Relaxed surfaces of HgTiTeO6 (P312)

Miller indices refer to the conventional cell with roughly a = 5.2 Å, c = 5.0 Å. A slab's termination, or an adsorbate's site, needn't be the most stable one. Unless it was free, the lattice is the bulk crystal's, which may come from another functional.

A (0001) slab with H2O added as an adsorbate (2 H, 4 Hg, 25 O, 4 Te and 4 Ti atoms), relaxed in r2SCAN with the first 25 atoms held:
39
Lattice="5.196 0 0 0 8.9998 0 0 0 24.5013" pbc="T T F"
Hg 0.005 0.005 6.866
O 3.122 0.018 7.384
O 1.1 1.774 7.394
O 1.033 7.2 7.396
O 3.649 2.714 7.46
O 0.629 4.523 7.462
O 3.643 6.281 7.456
Ti 0.015 3.07 8.447
Te 5.195 5.972 8.498
Te 2.65 1.529 8.559
Ti 2.64 7.437 8.581
O 1.932 0.024 9.528
O 4.266 1.601 9.588
O 1.671 2.807 9.585
O 4.541 4.536 9.603
O 1.606 6.166 9.572
O 4.311 7.346 9.575
Hg 2.585 4.496 10.967
Hg 0.013 8.996 11.035
O 3.253 0.036 12.399
O 0.992 1.666 12.429
O 3.483 2.846 12.426
O 3.528 6.101 12.414
O 0.927 7.307 12.416
O 0.666 4.524 12.473
Ti 5.167 2.982 13.424
Te 2.583 1.498 13.5
Te 5.135 6.017 13.452
Ti 2.598 7.578 13.52
O 1.992 0.029 14.545
O 4.155 7.228 14.54
O 4.124 1.811 14.6
O 1.553 2.735 14.567
O 4.619 4.526 14.579
O 1.523 6.254 14.606
Hg 2.492 4.645 15.5
H 3.744 2.481 16.02
O 3.358 3.024 16.787
H 2.609 2.487 17.08

A (0001) slab with NH3 added as an adsorbate (3 H, 4 Hg, 1 N, 24 O, 4 Te and 4 Ti atoms), relaxed in r2SCAN with the first 25 atoms held:
40
Lattice="5.196 0 0 0 8.9998 0 0 0 24.5013" pbc="T T F"
Hg 0.005 0.005 6.866
O 3.122 0.018 7.384
O 1.1 1.774 7.394
O 1.033 7.2 7.396
O 3.649 2.714 7.46
O 0.629 4.523 7.462
O 3.643 6.281 7.456
Ti 0.015 3.07 8.447
Te 5.195 5.972 8.498
Te 2.65 1.529 8.559
Ti 2.64 7.437 8.581
O 1.932 0.024 9.528
O 4.266 1.601 9.588
O 1.671 2.807 9.585
O 4.541 4.536 9.603
O 1.606 6.166 9.572
O 4.311 7.346 9.575
Hg 2.585 4.496 10.967
Hg 0.013 8.996 11.035
O 3.253 0.036 12.399
O 0.992 1.666 12.429
O 3.483 2.846 12.426
O 3.528 6.101 12.414
O 0.927 7.307 12.416
O 0.666 4.524 12.473
Ti 5.166 2.98 13.44
Te 2.58 1.505 13.503
Te 5.132 6.009 13.451
Ti 2.604 7.585 13.499
O 1.996 0.026 14.544
O 4.157 7.226 14.54
O 4.128 1.798 14.593
O 1.557 2.739 14.574
O 4.618 4.529 14.585
O 1.53 6.253 14.603
Hg 2.429 4.716 15.594
H 3.706 2.567 16.061
N 3.299 3.177 16.814
H 2.61 2.634 17.319
H 4.026 3.491 17.443

A (0001) slab (4 Hg, 24 O, 4 Te and 4 Ti atoms), relaxed in r2SCAN with the first 25 atoms held:
36
Lattice="5.196 0 0 0 8.9998 0 0 0 24.5013" pbc="T T F"
Hg 0.005 0.005 6.866
O 3.122 0.018 7.384
O 1.1 1.774 7.394
O 1.033 7.2 7.396
O 3.649 2.714 7.46
O 0.629 4.523 7.462
O 3.643 6.281 7.456
Ti 0.015 3.07 8.447
Te 5.195 5.972 8.498
Te 2.65 1.529 8.559
Ti 2.64 7.437 8.581
O 1.932 0.024 9.528
O 4.266 1.601 9.588
O 1.671 2.807 9.585
O 4.541 4.536 9.603
O 1.606 6.166 9.572
O 4.311 7.346 9.575
Hg 2.585 4.496 10.967
Hg 0.013 8.996 11.035
O 3.253 0.036 12.399
O 0.992 1.666 12.429
O 3.483 2.846 12.426
O 3.528 6.101 12.414
O 0.927 7.307 12.416
O 0.666 4.524 12.473
Ti 5.156 2.936 13.425
Te 5.143 6.029 13.442
Te 2.6 1.473 13.503
Ti 2.581 7.572 13.558
O 1.968 0.027 14.541
O 4.152 1.779 14.545
O 4.143 7.212 14.543
O 1.568 2.704 14.603
O 4.673 4.517 14.616
O 1.493 6.281 14.611
Hg 2.59 4.516 15.137

A (0001) slab (4 Hg, 24 O, 4 Te and 4 Ti atoms), relaxed in HSE06+D4 with the first 25 atoms held:
36
Lattice="5.196 0 0 0 8.9998 0 0 0 24.5013" pbc="T T F"
Hg 0.005 0.005 6.866
O 3.122 0.018 7.384
O 1.1 1.774 7.394
O 1.033 7.2 7.396
O 3.649 2.714 7.46
O 0.629 4.523 7.462
O 3.643 6.281 7.456
Ti 0.015 3.07 8.447
Te 5.195 5.972 8.498
Te 2.65 1.529 8.559
Ti 2.64 7.437 8.581
O 1.932 0.024 9.528
O 4.266 1.601 9.588
O 1.671 2.807 9.585
O 4.541 4.536 9.603
O 1.606 6.166 9.572
O 4.311 7.346 9.575
Hg 2.585 4.496 10.967
Hg 0.013 8.996 11.035
O 3.253 0.036 12.399
O 0.992 1.666 12.429
O 3.483 2.846 12.426
O 3.528 6.101 12.414
O 0.927 7.307 12.416
O 0.666 4.524 12.473
Ti 5.154 2.937 13.407
Te 5.143 6.028 13.422
Te 2.6 1.473 13.483
Ti 2.583 7.57 13.542
O 1.982 0.026 14.511
O 4.15 1.786 14.511
O 4.145 7.209 14.509
O 1.575 2.709 14.566
O 4.654 4.522 14.576
O 1.496 6.263 14.572
Hg 2.589 4.507 15.102

A (0001) slab with H2O added as an adsorbate (2 H, 4 Hg, 25 O, 4 Te and 4 Ti atoms), relaxed in HSE06+D4 with the first 25 atoms held:
39
Lattice="5.196 0 0 0 8.9998 0 0 0 24.5013" pbc="T T F"
Hg 0.005 0.005 6.866
O 3.122 0.018 7.384
O 1.1 1.774 7.394
O 1.033 7.2 7.396
O 3.649 2.714 7.46
O 0.629 4.523 7.462
O 3.643 6.281 7.456
Ti 0.015 3.07 8.447
Te 5.195 5.972 8.498
Te 2.65 1.529 8.559
Ti 2.64 7.437 8.581
O 1.932 0.024 9.528
O 4.266 1.601 9.588
O 1.671 2.807 9.585
O 4.541 4.536 9.603
O 1.606 6.166 9.572
O 4.311 7.346 9.575
Hg 2.585 4.496 10.967
Hg 0.013 8.996 11.035
O 3.253 0.036 12.399
O 0.992 1.666 12.429
O 3.483 2.846 12.426
O 3.528 6.101 12.414
O 0.927 7.307 12.416
O 0.666 4.524 12.473
Ti 5.167 2.983 13.409
Te 5.136 6.017 13.432
Te 2.584 1.498 13.479
Ti 2.597 7.577 13.509
O 2.004 0.032 14.515
O 1.558 2.738 14.53
O 4.612 4.53 14.541
O 4.153 7.221 14.508
O 4.119 1.819 14.567
O 1.522 6.241 14.569
Hg 2.501 4.634 15.45
H 3.748 2.473 15.999
O 3.364 3.022 16.755
H 2.631 2.485 17.073

A (0001) slab with NH3 added as an adsorbate (3 H, 4 Hg, 1 N, 24 O, 4 Te and 4 Ti atoms), relaxed in HSE06+D4 with the first 25 atoms held:
40
Lattice="5.196 0 0 0 8.9998 0 0 0 24.5013" pbc="T T F"
Hg 0.005 0.005 6.866
O 3.122 0.018 7.384
O 1.1 1.774 7.394
O 1.033 7.2 7.396
O 3.649 2.714 7.46
O 0.629 4.523 7.462
O 3.643 6.281 7.456
Ti 0.015 3.07 8.447
Te 5.195 5.972 8.498
Te 2.65 1.529 8.559
Ti 2.64 7.437 8.581
O 1.932 0.024 9.528
O 4.266 1.601 9.588
O 1.671 2.807 9.585
O 4.541 4.536 9.603
O 1.606 6.166 9.572
O 4.311 7.346 9.575
Hg 2.585 4.496 10.967
Hg 0.013 8.996 11.035
O 3.253 0.036 12.399
O 0.992 1.666 12.429
O 3.483 2.846 12.426
O 3.528 6.101 12.414
O 0.927 7.307 12.416
O 0.666 4.524 12.473
Ti 5.166 2.982 13.425
Te 5.133 6.01 13.43
Te 2.581 1.505 13.482
Ti 2.604 7.584 13.489
O 2.009 0.028 14.516
O 1.557 2.738 14.539
O 4.616 4.533 14.549
O 4.155 7.219 14.508
O 4.121 1.809 14.562
O 1.528 6.244 14.568
Hg 2.436 4.71 15.546
H 3.707 2.566 16.03
N 3.296 3.18 16.775
H 2.607 2.637 17.279
H 4.019 3.491 17.408
